Relaxed structures: amorphous Ni50B33Mo17

A learned potential made each cell by melting and quenching, and DFT then relaxed it at 0 K.

A cell of the glass, with its volume free (B32Mo17Ni49), relaxed in r2SCAN:
98
Lattice="9.9054 0 0 0 9.9054 0 0 0 9.9054" pbc="T T T"
B 4.902 1.074 0.034
B 3.561 5.116 0.118
B 9.63 7.011 0.162
Ni 5.627 4.958 0.319
Mo 1.998 6.968 0.346
B 8.617 9.805 0.314
Ni 4.515 8.889 0.427
Ni 1.725 4.349 0.481
Ni 4.259 2.939 0.733
Ni 8.081 7.946 0.663
B 7.307 3.893 0.811
Ni 9.405 3.672 1.108
Ni 0.088 1.038 1.15
Ni 7.587 1.982 1.235
Ni 4.38 6.563 1.42
Ni 2.065 2.317 1.705
Ni 2.423 9.375 1.668
Ni 0.391 5.813 1.992
Mo 5.386 0.865 2.112
Mo 7.59 5.719 2.052
Ni 3.294 4.638 2.224
Ni 6.023 8.091 2.161
Mo 0.159 8.421 2.172
Ni 7.834 9.805 2.216
B 3.946 8.292 2.259
Ni 5.905 3.555 2.415
B 7.905 3.521 2.515
B 1.33 4.141 2.479
B 1.308 0.646 2.782
B 4.047 2.75 2.82
B 5.532 5.56 2.906
Ni 2.268 7.245 2.865
B 7.888 7.887 2.879
B 9.463 0.535 3.034
Ni 3.229 0.997 3.422
B 6.648 9.333 3.697
Ni 2.235 3.161 3.917
Mo 9.479 4.048 3.948
Ni 4.282 6.733 3.901
Ni 9.099 6.651 3.914
Mo 7.77 1.853 4.04
Ni 4.651 9.083 3.958
Ni 4.407 4.418 4.26
Ni 1.623 9.101 4.321
Ni 0.485 1.422 4.44
Ni 6.841 4.609 4.423
Ni 1.896 5.515 4.434
Ni 5.244 2.188 4.494
Ni 6.69 7.215 4.484
Mo 8.69 9.144 4.7
B 2.498 7.362 5.213
B 4.282 0.692 5.251
B 1.173 2.968 5.549
B 4.994 7.74 5.503
Ni 2.486 1.278 5.661
B 8.074 3.861 5.756
Ni 0.497 7.429 5.788
Mo 6.23 9.625 5.912
B 4.997 3.708 5.971
Ni 3.494 8.973 6.055
Ni 2.858 3.758 6.223
Mo 8.338 6.105 6.228
Ni 9.341 2.436 6.345
Ni 0.464 4.706 6.335
Mo 4.089 5.926 6.339
B 1.872 6.068 6.4
Ni 6.926 2.254 6.479
B 8.269 0.633 6.558
Mo 0.548 9.808 6.636
Ni 4.522 2.018 6.801
Ni 6.437 4.612 6.95
Ni 6.242 7.159 7
Ni 2.16 7.765 7.516
B 8.136 3.648 7.619
B 6.897 0.62 7.797
Mo 1.709 2.089 7.794
B 2.494 9.823 7.815
Mo 8.351 8.635 7.894
Ni 0.147 6.611 8.066
B 6.158 8.839 8.114
Ni 4.573 0.07 8.158
Ni 2.2 5.248 8.186
Ni 4.285 4.12 8.31
B 5.668 5.72 8.363
Ni 0.002 3.917 8.535
Mo 8.802 1.576 8.71
B 4.047 2.135 8.745
Ni 4.034 6.786 8.808
Mo 6.356 2.722 9.001
Mo 7.909 5.534 9.118
B 3.014 8.678 9.091
Mo 0.715 9.086 9.331
Ni 6.175 7.371 9.476
B 2.612 2.827 9.578
Ni 6.699 0.085 9.733
Ni 2.847 0.775 9.712
B 0.844 2.444 9.827
B 0.235 5.434 9.769

A cell of the glass, with its volume free (B34Mo17Ni51), relaxed in r2SCAN:
102
Lattice="10.0195 0 0 0 10.0195 0 0 0 10.0195" pbc="T T T"
B 0.948 4.78 0.044
Ni 2.739 0.066 0.097
Ni 9.24 3.859 0.127
B 8.93 9.448 0.191
Ni 7.718 7.789 0.281
Ni 7.058 2.445 0.511
Ni 5.372 7.285 0.869
B 3.589 3.882 0.966
Ni 2.797 7.775 1.03
Ni 0.597 0.627 1.131
Mo 7.302 5.39 1.125
B 9.509 2.252 1.263
Ni 2.381 5.468 1.315
Ni 9.89 5.942 1.344
B 6.106 0.796 1.445
Mo 1.612 3.04 1.379
Ni 9.999 8.286 1.595
Ni 4.686 2.271 1.777
B 6.139 3.745 1.825
B 1.892 9.362 1.775
Ni 4.378 9.481 1.79
Ni 4.725 5.247 2.074
B 8.156 7.244 2.141
Mo 8.292 0.582 2.213
Ni 6.651 8.855 2.17
Ni 8.4 3.395 2.392
B 1.491 6.821 2.474
B 4.332 7.422 2.52
Ni 2.568 1.053 2.58
B 6.697 2.257 2.604
Ni 6.361 6.758 3.112
Ni 5.676 0.715 3.364
Ni 0.195 2.079 3.417
Ni 3.326 3.664 3.355
Mo 0.991 4.659 3.407
Ni 2.669 8.561 3.409
Ni 0.576 9.767 3.452
B 4.052 1.835 3.768
Mo 8.687 5.758 3.801
Ni 3.152 6.247 3.847
Ni 8.307 8.321 3.83
Mo 6.454 4.192 4.003
B 3.802 0.133 4.064
B 9.027 3.636 4.226
Ni 4.888 8.395 4.211
Ni 0.753 7.29 4.281
B 6.81 9.498 4.358
Mo 7.813 1.832 4.64
B 4.348 4.893 4.756
B 5.427 6.26 4.75
B 9.734 8.881 4.958
B 9.943 0.683 5.069
Mo 2.231 1.497 5.123
B 2.473 7.594 5.214
Ni 4.464 2.953 5.341
Ni 0.411 3.242 5.536
B 0.316 5.359 5.54
B 7.045 6.01 5.498
Mo 5.435 0.68 5.864
Ni 6.481 7.957 5.852
Ni 3.198 9.301 5.89
Ni 8.145 9.696 5.915
B 6.344 2.815 6.07
Mo 2.589 4.474 6.072
Mo 8.953 7.055 6.202
Mo 8.2 4.173 6.32
Ni 5.651 4.756 6.415
Mo 4.105 6.791 6.434
Ni 0.797 9.173 6.525
Ni 1.406 6.769 6.671
B 3.35 2.408 6.905
B 4.88 8.839 6.961
Mo 9.802 1.439 7.113
B 1.681 2.742 7.221
B 6.525 9.438 7.479
Ni 6.976 6.341 7.59
Ni 2.382 0.814 7.667
Mo 7.234 1.57 7.734
Ni 5.035 2.843 7.757
Mo 0.372 4.517 7.795
B 2.632 5.853 7.892
B 0.24 7.792 7.99
Ni 8.405 8.926 8.186
B 8.79 3.052 8.345
Mo 2.903 8.356 8.259
Ni 4.71 0.304 8.455
Ni 5.624 7.997 8.616
Ni 7.212 4.242 8.683
Ni 8.919 6.171 8.932
Ni 0.649 9.565 8.978
Ni 2.623 4.237 9.054
Ni 1.012 2.32 9.161
Ni 4.03 6.169 9.265
Ni 1.319 6.642 9.341
B 6.072 6 9.357
B 5.496 1.872 9.503
Ni 8.935 1.284 9.597
Ni 3.555 2.179 9.63
B 9.641 7.87 9.641
Ni 6.792 0.017 9.818
B 4.331 8.794 9.93
Ni 5.232 4.057 9.965

A cell of the glass, with its volume free (B32Mo17Ni49), relaxed in r2SCAN:
98
Lattice="9.8851 0 0 0 9.8851 0 0 0 9.8851" pbc="T T T"
Mo 4.157 3.659 0.063
Ni 1.619 6.634 0.135
Ni 6.04 0.69 0.291
B 8.053 1.54 0.286
Mo 6.5 5.148 0.346
Mo 3.515 1.204 0.669
Ni 8.728 3.547 0.713
Ni 0.062 1.209 0.79
Mo 2.32 8.856 0.797
B 2.899 5.272 0.864
B 7.678 7.361 0.978
B 4.675 8.947 0.964
B 0.207 5.346 1.208
Ni 8.163 9.328 1.29
Ni 5.905 2.928 1.609
Ni 2.018 3.217 1.656
Ni 9.841 7.426 1.714
B 0.351 9.343 1.783
Ni 8.224 5.726 1.993
Ni 3.578 7.058 1.968
Ni 5.931 7.808 2.006
Ni 7.835 1.702 2.209
Ni 1.77 0.832 2.445
Ni 4.203 4.682 2.427
Ni 1.697 5.842 2.423
B 0.144 2.251 2.527
B 7.593 3.834 2.454
Ni 5.687 0.599 2.597
Ni 0.039 4.213 2.82
Ni 3.768 9.249 2.866
Ni 3.84 2.188 3.054
Ni 8.08 7.866 3.215
B 7.33 9.684 3.25
Mo 1.489 8.361 3.622
B 4.433 7.512 3.651
Mo 9.447 0.389 3.804
Ni 5.888 6.142 3.919
Ni 8.579 2.715 4.149
Mo 5.937 3.445 4.072
Ni 8.01 4.972 4.111
Ni 0.001 6.424 4.096
B 2.747 0.619 4.203
Mo 1.556 2.586 4.247
B 3.599 3.905 4.247
B 1.501 4.97 4.166
Ni 3.273 6.007 4.334
B 4.565 0.492 4.367
Ni 5.833 8.686 4.503
Mo 6.599 1.231 4.961
B 7.85 9.117 4.955
Ni 0.113 4.295 5.386
B 4.822 7.062 5.368
Ni 7.686 7.151 5.366
Mo 3.249 8.705 5.52
B 6.974 5.347 5.627
Ni 9.743 8.485 5.566
Mo 3.817 2.061 5.723
B 9.639 2.232 5.761
Ni 2.478 4.345 5.945
Mo 1.311 0.605 6.137
Mo 4.975 4.85 6.147
B 8.78 5.712 6.052
Ni 1.338 6.519 6.115
B 3.33 6.533 6.289
Ni 8.581 0.636 6.392
Mo 7.75 3.456 6.549
B 1.115 2.977 6.558
Ni 5.142 9.834 6.606
B 5.726 2.684 6.678
Ni 7.062 8.531 7.16
B 6.832 1.346 7.347
B 3.215 0.485 7.398
Ni 4.828 7.271 7.41
Ni 9.218 7.357 7.474
Ni 9.801 4.876 7.625
B 4.32 3.527 7.739
B 9.882 9.598 7.718
Mo 7.018 5.985 7.784
Ni 1.907 8.217 7.783
Ni 2.463 2.682 7.975
Mo 9.601 2.31 8.24
Mo 2.864 5.445 8.171
B 0.898 6.511 8.212
Ni 4.794 1.637 8.253
B 5.086 5.027 8.408
B 6.033 9.798 8.355
B 8.185 4.248 8.73
Ni 8.041 0.197 8.75
Ni 1.703 0.503 8.767
Ni 4.092 9.164 8.812
Ni 6.935 2.678 9.011
B 8.126 7.911 9.051
Ni 6.257 8.117 9.512
Ni 0.071 8.648 9.461
Ni 1.103 4.252 9.602
Ni 9.007 6.101 9.587
B 1.568 2.297 9.763
Ni 4.415 6.525 9.782

A cell of the glass, with its volume free (B34Mo17Ni51), relaxed in r2SCAN:
102
Lattice="9.9985 0 0 0 9.9985 0 0 0 9.9985" pbc="T T T"
Mo 8.337 0.831 0.062
B 0.384 2.424 0.174
B 6.198 1.404 0.413
B 9.85 4.093 0.481
B 5.647 4.472 0.484
Mo 9.409 8.47 0.482
Ni 5.214 9.031 0.457
Ni 7.166 3.219 0.593
Ni 6.782 7.071 0.573
Ni 8.44 5.465 0.923
Ni 3.251 0.347 1.181
Ni 1.804 8.412 1.175
Ni 0.769 0.819 1.379
Mo 4.724 2.705 1.697
Ni 7.237 9.169 1.722
Mo 1.834 3.435 1.751
Ni 9.207 2.777 1.89
Ni 4.928 5.788 1.868
Ni 2.34 6.026 2
B 0.552 7.121 2.051
B 5.775 7.798 2.144
B 8.935 0.126 2.172
Ni 3.817 7.871 2.363
B 6.778 6.302 2.619
Ni 8.478 7.309 2.567
B 3.125 1.529 2.731
Mo 7.074 1.547 2.651
Ni 7.01 4.304 2.773
Mo 9.984 5.121 2.916
Mo 5.139 9.891 3.011
Ni 0.239 8.832 3.098
Ni 2.521 9.669 3.421
B 0.496 2.965 3.464
B 3.512 6.251 3.647
Ni 9.699 1.162 3.667
B 5.507 3.527 3.756
Ni 3.507 4.016 3.781
B 2 5.209 3.789
Ni 6.396 7.808 4.064
Ni 8.102 9.378 4.104
Ni 5.38 5.764 4.214
Ni 1.933 1.835 4.306
Ni 1.54 7.112 4.293
B 9.449 7.217 4.301
Ni 4.355 1.883 4.358
Ni 7.896 5.854 4.42
B 0.932 9.924 4.6
Mo 8.799 3.33 4.835
Ni 3.998 7.879 4.858
B 3.847 9.915 4.925
B 8.113 1.166 4.969
Ni 6.519 2.329 5.035
B 6.742 4.346 5.026
B 9.784 5.586 5.157
Mo 1.218 3.902 5.561
Ni 3.037 5.717 5.618
Mo 5.906 9.941 5.597
B 3.278 2.981 5.67
Ni 4.931 4.122 5.777
Ni 9.982 8.453 5.853
Ni 2.212 9.491 5.991
Ni 0.133 1.007 6.098
B 8.407 9.794 6.073
B 8.846 6.655 6.166
B 5.587 7.539 6.162
B 2.378 7.497 6.309
Ni 7.517 8.089 6.367
Ni 6.648 5.849 6.519
B 3.945 0.326 6.711
Ni 0.889 6.239 6.848
Ni 4.801 2.061 6.853
Ni 7.981 1.475 7.034
Ni 2.326 1.783 6.961
B 9.72 2.794 6.984
Ni 9.008 4.757 7.02
Ni 6.895 3.494 7.121
Ni 4.027 8.396 7.22
Ni 3.306 3.942 7.496
Ni 4.436 6.085 7.616
B 5.277 4.356 7.728
Ni 8.906 9.415 7.978
B 2.464 5.923 8.118
Mo 5.976 0.224 8.34
Ni 6.082 7.641 8.35
Mo 1.427 8.307 8.318
Mo 8.659 6.987 8.421
Mo 1.117 3.855 8.519
Ni 3.334 0.158 8.639
Ni 0.607 1.068 8.666
B 7.027 2.144 8.76
Ni 8.804 3.001 8.776
Ni 6.881 5.088 8.925
Ni 5.203 2.875 9.083
B 9.073 4.954 9.099
B 7.366 8.803 9.491
Ni 2.658 2.214 9.651
B 5.292 6.056 9.677
Mo 3.555 7.468 9.677
B 4.554 1.092 9.94
Mo 3.47 4.741 9.926
Mo 0.891 6.116 9.889
B 1.716 9.929 9.871

A cell of the glass, with its volume free (B32Mo17Ni49), relaxed in r2SCAN:
98
Lattice="9.8937 0 0 0 9.8937 0 0 0 9.8937" pbc="T T T"
Ni 4.575 1.731 0.2
Ni 3.197 5.975 0.232
Ni 2.072 2.217 0.277
B 9.847 4.994 0.502
B 3.242 3.69 0.702
Mo 7.545 4.423 0.678
Ni 8.384 6.742 0.708
Ni 7.338 1.802 0.859
Mo 8.458 9.459 0.867
Ni 5.769 6.216 1.036
Mo 9.67 2.653 1.085
Ni 1.03 6.604 1.162
B 2.876 7.836 1.198
B 6.791 7.953 1.246
Ni 1.047 8.832 1.335
Ni 3.326 9.856 1.325
Ni 5.878 9.785 1.394
Ni 1.67 4.357 1.712
B 1.557 0.892 1.798
Ni 5.589 2.975 1.854
Ni 3.972 4.854 2.246
Ni 3.103 2.33 2.34
Ni 4.53 7.891 2.339
B 4.706 1.187 2.37
Ni 9.389 5.187 2.421
B 2.688 6.432 2.402
B 6.049 4.803 2.529
B 8.027 1.232 2.655
Ni 9.801 0.254 2.83
Ni 9.378 7.689 2.836
Ni 7.246 6.501 2.865
B 9.469 2.242 3.16
B 5.247 6.177 3.188
Mo 7.73 3.574 3.296
Ni 7.382 9.123 3.272
Mo 2.198 8.583 3.449
B 5.245 9.472 3.492
Ni 6.232 1.352 3.774
Ni 1.226 6.227 3.843
Ni 2.478 4.14 4.085
Ni 3.832 0.894 4.167
Mo 1.458 1.66 4.174
Mo 4.948 3.485 4.184
Ni 3.619 6.391 4.304
Ni 0.13 3.805 4.398
Ni 5.656 7.716 4.463
B 7.695 7.586 4.599
Ni 8.797 5.909 4.66
Mo 8.563 1.344 4.938
Mo 6.422 5.305 5.123
Mo 9.656 8.758 5.088
B 3.197 2.755 5.313
B 6.745 2.786 5.34
B 1.926 9.68 5.375
B 2.14 5.562 5.57
Ni 3.92 8.997 5.711
Mo 6.674 9.505 5.821
Ni 1.995 7.554 5.869
B 0.518 0.809 6.122
B 0.163 2.616 6.059
Ni 3.88 4.608 6.113
Ni 8.312 3.801 6.18
Mo 4.979 1.637 6.355
Ni 2.505 1.402 6.53
Ni 1.719 3.757 6.485
Ni 0.325 5.774 6.497
Ni 7.995 7.238 6.633
B 7.263 1.823 6.813
Mo 5.025 6.81 6.864
B 0.093 7.725 7.013
B 5.062 9.089 7.378
Ni 1.382 9.323 7.384
Mo 6.003 3.738 7.454
B 9.832 3.896 7.473
B 3.363 8.226 7.542
Mo 8.663 9.739 7.598
Ni 2.541 6.062 7.672
B 6.6 8.305 7.78
Ni 0.431 2.012 7.95
B 4.106 4.894 8.048
Ni 3.49 2.948 8.221
Ni 3.684 0.234 8.374
B 2.157 1.333 8.48
Ni 8.156 2.903 8.51
Mo 6.394 0.638 8.623
Ni 9.026 5.336 8.57
Ni 6.87 6.42 8.692
Ni 1.293 4.238 9.017
B 4.936 6.057 9.013
Ni 9.728 7.822 8.983
B 1.107 6.226 9.103
Ni 2.246 8.019 9.206
B 7.539 8.221 9.265
B 8.833 1.26 9.361
B 6.241 2.842 9.513
Mo 4.903 8.196 9.514
Ni 0.743 0.372 9.568
Ni 4.913 4.241 9.806

A cell of the glass, with its volume free (B34Mo17Ni51), relaxed in r2SCAN:
102
Lattice="10.0172 0 0 0 10.0172 0 0 0 10.0172" pbc="T T T"
B 2.306 9.847 0.037
B 6.18 0.575 0.058
B 3.652 2.857 0.119
Ni 9.522 3.774 0.129
Ni 6.483 4.452 0.145
Ni 3.525 8.093 0.08
Ni 4.075 0.822 0.202
Mo 2.055 4.425 0.202
B 9.695 7.731 0.324
Ni 7.996 6.686 0.365
Ni 5.456 6.766 0.931
Ni 9.915 1.626 0.982
B 3.419 6.102 0.967
Ni 0.688 9.287 1.009
B 8.031 4.851 1.229
Ni 1.568 7.005 1.237
Ni 4.387 4.348 1.467
B 7.006 8.011 1.497
Ni 5.449 9.276 1.469
B 0.759 3.458 1.718
Mo 7.805 0.424 1.859
Mo 2.356 1.989 1.857
Mo 5.659 2.074 1.851
Ni 2.741 9.337 2.04
Ni 8.095 3.094 2.118
B 3.886 7.525 2.053
B 6.406 4.418 2.19
Mo 9.9 5.413 2.226
Ni 9.005 8.019 2.258
Ni 7.303 6.201 2.625
B 1.053 8.436 2.839
Ni 0.295 0.292 3.004
Mo 2.361 4.72 2.979
B 3.838 2.922 3.074
B 5.708 0.34 3.27
B 5.107 4.013 3.364
Ni 6.879 8.597 3.42
Ni 2.434 7.176 3.522
Ni 4.452 8.713 3.536
Ni 3.712 0.922 3.62
Mo 0.25 2.889 3.722
Mo 5.011 6.149 3.844
B 8.816 6.457 3.819
B 8.703 9.434 3.87
Mo 7.674 1.361 4.153
Ni 7.068 4.189 4.212
B 1.753 1.399 4.379
Ni 5.394 2.362 4.457
Ni 9.916 7.974 4.525
Ni 2.032 9.383 4.612
B 5.714 8.136 5.024
Mo 0.036 5.165 5.118
B 3.025 5.993 5.128
Mo 3.256 3.776 5.171
Ni 5.55 0.106 5.323
Ni 9.942 0.479 5.267
Mo 7.263 6.596 5.413
Ni 3.821 7.892 5.573
Ni 7.704 9.082 5.615
B 6.875 2.909 5.806
Ni 8.836 2.947 5.762
Ni 1.628 7.178 5.977
Mo 3.347 1.084 6.128
B 8.044 4.716 6.25
B 6.222 4.575 6.256
B 0.542 8.792 6.331
Mo 1.27 2.723 6.373
Ni 4.545 5.598 6.536
B 2.388 8.941 6.658
B 9.341 1.342 6.826
Ni 5.276 2.532 6.811
Ni 7.402 1.252 6.872
Ni 9.432 7.014 7.015
Ni 5.689 8.261 7.071
Ni 1.166 0.424 7.37
Mo 1.863 5.285 7.37
B 7.632 8.024 7.383
Ni 9.031 9.448 7.469
Ni 9.447 4.504 7.686
Ni 3.384 7.375 7.794
Ni 7.296 3.505 7.884
B 5.375 4.256 7.931
Ni 3.428 3.46 7.999
Mo 6.792 6.074 8.069
Ni 5.678 0.399 8.163
B 4.022 1.54 8.259
Ni 3.314 9.7 8.263
B 0.968 3.496 8.523
Ni 9.65 1.977 8.558
Mo 1.127 8.235 8.675
B 8.712 7.814 8.794
B 5.076 7.42 8.881
Ni 4.314 5.515 9.09
Ni 2.063 1.85 9.152
Ni 5.393 2.604 9.254
B 8.235 4.922 9.26
B 0.634 0.428 9.377
Ni 0.14 5.994 9.382
B 2.379 6.451 9.368
Ni 6.668 8.518 9.416
Ni 7.625 1.927 9.849
Ni 8.809 9.679 9.78
